Relaxed surfaces of GaV3O9 (C2/c)

Miller indices refer to the conventional cell with roughly a = 13.9 Å, b = 6.9 Å, c = 9.9 Å, beta = 125.8°. A slab's termination, or an adsorbate's site, needn't be the most stable one. Unless it was free, the lattice is the bulk crystal's, which may come from another functional.

A (100) slab (4 Ga, 36 O and 12 V atoms), relaxed in r2SCAN with the first 22 atoms held:
52
Lattice="6.9384 0 0 0 9.9476 0 0 0 25.8551" pbc="T T F"
O 5.771 0.449 9.682
O 1.167 5.423 9.682
O 0.817 2.347 9.993
O 6.122 7.32 9.993
V 2.752 4.884 10.242
V 4.186 9.858 10.242
O 3.247 1.191 10.713
O 3.692 6.165 10.713
O 2.577 3.806 11.491
O 4.361 8.779 11.491
Ga 1.735 2.041 11.679
Ga 5.204 7.015 11.679
O 0.892 0.277 11.867
O 6.046 5.25 11.867
O 0.223 2.891 12.645
O 6.716 7.865 12.645
V 6.221 4.172 13.116
V 0.717 9.146 13.116
O 2.653 1.736 13.365
O 4.286 6.709 13.365
O 4.636 3.633 13.676
O 2.302 8.607 13.676
O 4.396 4.263 6.164
O 2.809 9.027 6.278
Ga 2.75 0.579 7.347
O 3.76 1.995 7.28
O 3.516 6.656 7.391
V 4.561 3.553 7.548
V 2.59 7.906 7.579
O 1.007 0.682 7.825
O 0.908 7.411 7.774
O 6.182 2.731 7.864
O 5.849 5.284 8.157
V 6.895 1.548 8.843
O 3.273 9.179 8.825
O 3.494 4.108 8.878
V 6.876 6.343 8.857
V 3.405 2.715 14.5
O 0.026 4.943 14.48
V 3.427 7.51 14.515
O 6.744 9.83 14.53
O 2.375 3.774 15.201
O 2.724 6.323 15.499
O 4.481 8.376 15.527
O 4.37 1.651 15.589
V 6.052 1.149 15.774
V 1.101 5.501 15.803
O 0.039 2.4 15.967
Ga 6.224 8.476 16.01
O 0.302 7.066 16.052
O 6.271 0.028 17.077
O 0.924 4.801 17.191

A (100) slab with H2O added as an adsorbate (4 Ga, 2 H, 37 O and 12 V atoms), relaxed in r2SCAN with the first 15 atoms held:
55
Lattice="6.9384 0 0 0 9.9476 0 0 0 25.8551" pbc="T T F"
O 4.396 4.263 6.164
O 2.809 9.027 6.278
Ga 2.75 0.579 7.347
O 3.76 1.995 7.28
O 3.516 6.656 7.391
V 4.561 3.553 7.548
V 2.59 7.906 7.579
O 1.007 0.682 7.826
O 0.908 7.411 7.774
O 6.182 2.731 7.864
O 5.849 5.284 8.157
V 6.895 1.548 8.843
O 3.273 9.179 8.825
O 3.494 4.108 8.878
V 6.876 6.343 8.857
O 5.68 0.506 9.596
O 1.163 5.437 9.733
O 0.845 2.27 10.025
O 6.063 7.295 9.965
V 2.747 4.875 10.247
V 4.142 9.884 10.242
O 3.256 1.213 10.789
O 3.648 6.179 10.756
O 2.541 3.799 11.508
O 4.33 8.78 11.452
Ga 5.184 6.994 11.635
Ga 1.724 2.054 11.767
O 0.988 0.218 11.93
O 5.97 5.234 11.915
O 0.057 2.775 12.519
O 6.701 7.865 12.584
V 6.194 4.096 13.11
V 0.63 9.138 13.176
O 4.291 6.855 13.383
O 2.538 1.878 13.491
O 4.661 3.661 13.833
O 2.161 8.561 13.939
O 6.588 0.055 14.356
O 0.25 4.77 14.391
V 3.388 7.515 14.584
V 3.433 2.677 14.664
O 2.709 6.222 15.52
O 4.36 1.492 15.648
O 2.498 3.656 15.554
O 0.249 7.134 15.618
V 1.032 5.588 15.722
O 4.379 8.311 15.723
V 6.042 0.954 15.812
O 0.007 2.221 16.051
Ga 5.979 8.087 16.556
O 6.344 9.757 17.119
O 0.583 5.1 17.202
H 6.387 6.01 17.774
H 4.843 6.384 18.026
O 5.728 6.767 17.975

A (100) slab with H2O added as an adsorbate (4 Ga, 2 H, 37 O and 12 V atoms), relaxed in r2SCAN with the first 15 atoms held:
55
Lattice="6.9384 0 0 0 9.9476 0 0 0 25.8551" pbc="T T F"
O 4.396 4.263 6.164
O 2.809 9.027 6.278
Ga 2.75 0.579 7.347
O 3.76 1.995 7.28
O 3.516 6.656 7.391
V 4.561 3.553 7.548
V 2.59 7.906 7.579
O 1.007 0.682 7.826
O 0.908 7.411 7.774
O 6.182 2.731 7.864
O 5.849 5.284 8.157
V 6.895 1.548 8.843
O 3.273 9.179 8.825
O 3.494 4.108 8.878
V 6.876 6.343 8.857
O 5.694 0.488 9.583
O 1.164 5.432 9.731
O 0.821 2.287 10.037
O 6.075 7.278 9.989
V 2.755 4.882 10.243
V 4.145 9.894 10.229
O 3.674 6.184 10.706
O 3.279 1.249 10.752
O 4.312 8.804 11.448
O 2.584 3.805 11.513
Ga 1.754 2.066 11.736
Ga 5.168 7.012 11.663
O 1.038 0.241 11.907
O 5.995 5.273 12.006
O 0.213 2.886 12.632
O 6.638 7.925 12.618
V 6.249 4.149 13.203
V 0.598 9.201 13.173
O 4.109 6.824 13.289
O 2.61 1.816 13.474
O 4.676 3.554 13.793
O 2.011 8.57 14.091
O 6.564 0.18 14.279
V 3.444 2.665 14.622
O 0.086 4.884 14.572
V 3.386 7.546 14.587
O 2.41 3.769 15.421
H 0.82 7.735 15.517
O 4.544 8.355 15.493
O 2.737 6.343 15.636
O 4.26 1.527 15.66
V 5.977 0.914 15.813
V 1.309 5.218 15.842
O 0.312 7.094 16.033
O 6.882 2.174 16.092
Ga 5.815 7.942 16.854
O 6.271 9.731 17.067
O 0.886 4.844 17.295
O 5.214 6.934 18.168
H 4.478 7.315 18.653

A (100) slab with H2O added as an adsorbate (4 Ga, 2 H, 37 O and 12 V atoms), relaxed in r2SCAN with the first 15 atoms held:
55
Lattice="6.9384 0 0 0 9.9476 0 0 0 25.8551" pbc="T T F"
O 4.396 4.263 6.164
O 2.809 9.027 6.278
Ga 2.75 0.579 7.347
O 3.76 1.995 7.28
O 3.516 6.656 7.391
V 4.561 3.553 7.548
V 2.59 7.906 7.579
O 1.007 0.682 7.826
O 0.908 7.411 7.774
O 6.182 2.731 7.864
O 5.849 5.284 8.157
V 6.895 1.548 8.843
O 3.273 9.179 8.825
O 3.494 4.108 8.878
V 6.876 6.343 8.857
O 5.683 0.503 9.594
O 1.166 5.441 9.734
O 0.843 2.273 10.024
O 6.058 7.296 9.96
V 2.749 4.877 10.249
V 4.145 9.88 10.24
O 3.259 1.212 10.777
O 3.646 6.179 10.773
O 2.542 3.797 11.504
O 4.328 8.779 11.454
Ga 5.184 6.997 11.637
Ga 1.726 2.05 11.762
O 0.98 0.215 11.908
O 5.974 5.239 11.907
O 0.071 2.784 12.526
O 6.701 7.868 12.576
V 6.197 4.102 13.105
V 0.637 9.139 13.16
O 4.327 6.866 13.42
O 2.544 1.844 13.467
O 4.667 3.663 13.813
O 2.175 8.546 13.901
O 6.631 0.059 14.36
O 0.238 4.795 14.399
V 3.461 2.631 14.638
V 3.373 7.504 14.589
O 2.641 6.193 15.477
O 4.398 1.443 15.609
O 2.548 3.555 15.578
O 0.164 7.209 15.61
V 0.946 5.681 15.716
V 6.082 0.97 15.808
O 4.296 8.292 15.792
O 0.021 2.256 16.046
Ga 5.907 8.133 16.609
O 6.343 9.79 17.139
O 0.531 5.176 17.202
H 6.392 6.068 17.826
O 5.721 6.823 18.035
H 4.846 6.425 18.114

A (100) slab with NH3 added as an adsorbate (4 Ga, 3 H, 1 N, 36 O and 12 V atoms), relaxed in r2SCAN with the first 15 atoms held:
56
Lattice="6.9384 0 0 0 9.9476 0 0 0 25.8551" pbc="T T F"
O 4.396 4.263 6.164
O 2.809 9.027 6.278
Ga 2.75 0.579 7.347
O 3.76 1.995 7.28
O 3.516 6.656 7.391
V 4.561 3.553 7.548
V 2.59 7.906 7.579
O 1.007 0.682 7.826
O 0.908 7.411 7.774
O 6.182 2.731 7.864
O 5.849 5.284 8.157
V 6.895 1.548 8.843
O 3.273 9.179 8.825
O 3.494 4.108 8.878
V 6.876 6.343 8.857
O 5.683 0.503 9.587
O 1.166 5.435 9.73
O 0.833 2.277 10.032
O 6.066 7.288 9.974
V 2.755 4.887 10.246
V 4.146 9.882 10.236
O 3.25 1.211 10.762
O 3.648 6.196 10.757
O 2.566 3.806 11.502
O 4.344 8.792 11.458
Ga 1.731 2.065 11.749
Ga 5.181 6.998 11.654
O 0.961 0.221 11.927
O 5.964 5.249 11.932
O 0.138 2.83 12.571
O 6.727 7.853 12.599
V 6.24 4.14 13.149
V 0.635 9.14 13.176
O 2.586 1.825 13.431
O 4.275 6.901 13.402
O 4.709 3.63 13.839
O 2.151 8.616 13.975
O 6.541 0.065 14.341
O 0.208 4.871 14.441
V 3.447 2.657 14.603
V 3.4 7.572 14.625
O 2.484 3.606 15.462
O 2.688 6.3 15.544
O 4.316 1.436 15.644
O 4.428 8.388 15.732
V 5.938 0.85 15.781
V 1 5.671 15.819
O 0.143 7.169 15.898
O 6.865 2.072 16.104
Ga 5.695 7.757 16.928
O 0.753 4.973 17.217
O 6.194 9.634 17.233
H 6.798 9.87 17.943
N 5.378 6.977 18.538
H 5.829 6.073 18.613
H 4.4 6.855 18.769

A (100) slab with NH3 added as an adsorbate (4 Ga, 3 H, 1 N, 36 O and 12 V atoms), relaxed in r2SCAN with the first 15 atoms held:
56
Lattice="6.9384 0 0 0 9.9476 0 0 0 25.8551" pbc="T T F"
O 4.396 4.263 6.164
O 2.809 9.027 6.278
Ga 2.75 0.579 7.347
O 3.76 1.995 7.28
O 3.516 6.656 7.391
V 4.561 3.553 7.548
V 2.59 7.906 7.579
O 1.007 0.682 7.826
O 0.908 7.411 7.774
O 6.182 2.731 7.864
O 5.849 5.284 8.157
V 6.895 1.548 8.843
O 3.273 9.179 8.825
O 3.494 4.108 8.878
V 6.876 6.343 8.857
O 5.678 0.507 9.599
O 1.161 5.428 9.723
O 0.841 2.271 10.027
O 6.089 7.294 9.989
V 2.751 4.883 10.237
V 4.134 9.892 10.24
O 3.671 6.189 10.693
O 3.247 1.222 10.786
O 4.294 8.782 11.445
O 2.571 3.817 11.51
Ga 5.166 7.006 11.642
Ga 1.744 2.078 11.772
O 0.959 0.262 11.961
O 6.024 5.296 11.978
O 0.12 2.836 12.541
O 6.556 7.973 12.685
V 6.257 4.144 13.159
V 0.577 9.209 13.221
O 4.113 6.734 13.284
O 2.582 1.913 13.501
O 4.719 3.66 13.85
O 2.09 8.539 13.911
O 6.69 0.204 14.458
O 0.274 4.785 14.474
V 3.361 7.521 14.514
V 3.465 2.723 14.671
O 4.514 8.423 15.367
O 2.536 3.765 15.522
O 4.346 1.545 15.697
O 2.812 6.345 15.687
O 0.307 7.097 15.726
V 1.144 5.562 15.808
V 6.004 0.944 15.939
O 6.898 2.171 16.363
Ga 5.9 8.007 16.495
H 4.32 6.209 17.217
O 6.185 9.653 17.187
O 0.727 5.031 17.253
N 5.144 6.594 17.689
H 5.85 5.854 17.772
H 4.865 6.894 18.616

A (100) slab (4 Ga, 36 O and 12 V atoms), relaxed in r2SCAN with the first 15 atoms held:
52
Lattice="6.9384 0 0 0 9.9476 0 0 0 25.8551" pbc="T T F"
O 4.396 4.263 6.164
O 2.809 9.027 6.278
Ga 2.75 0.579 7.347
O 3.76 1.995 7.28
O 3.516 6.656 7.391
V 4.561 3.553 7.548
V 2.59 7.906 7.579
O 1.007 0.682 7.826
O 0.908 7.411 7.774
O 6.182 2.731 7.864
O 5.849 5.284 8.157
V 6.895 1.548 8.843
O 3.273 9.179 8.825
O 3.494 4.108 8.878
V 6.876 6.343 8.857
O 5.666 0.516 9.581
O 1.169 5.438 9.723
O 6.078 7.304 9.97
O 0.811 2.265 10.056
V 2.754 4.882 10.243
V 4.137 9.881 10.241
O 3.662 6.184 10.74
O 3.212 1.186 10.776
O 2.561 3.803 11.498
O 4.344 8.783 11.453
Ga 5.19 6.988 11.636
Ga 1.721 2.076 11.781
O 6.047 5.276 11.905
O 0.867 0.287 12.026
O 6.694 7.87 12.638
O 0.181 2.873 12.658
V 6.232 4.187 13.158
V 0.634 9.127 13.223
O 2.633 1.789 13.438
O 4.288 6.818 13.361
O 4.641 3.678 13.688
O 2.157 8.536 13.903
O 0.05 4.927 14.53
V 3.432 2.743 14.559
V 3.409 7.489 14.58
O 6.617 9.794 14.617
O 2.398 3.762 15.288
O 2.743 6.244 15.525
O 4.384 1.685 15.657
O 4.423 8.329 15.657
V 6.043 1.127 15.877
V 1.098 5.509 15.867
O 0.086 2.342 16.028
O 0.303 7.073 16.103
Ga 6.168 8.449 16.115
O 6.24 0.001 17.182
O 0.923 4.804 17.254
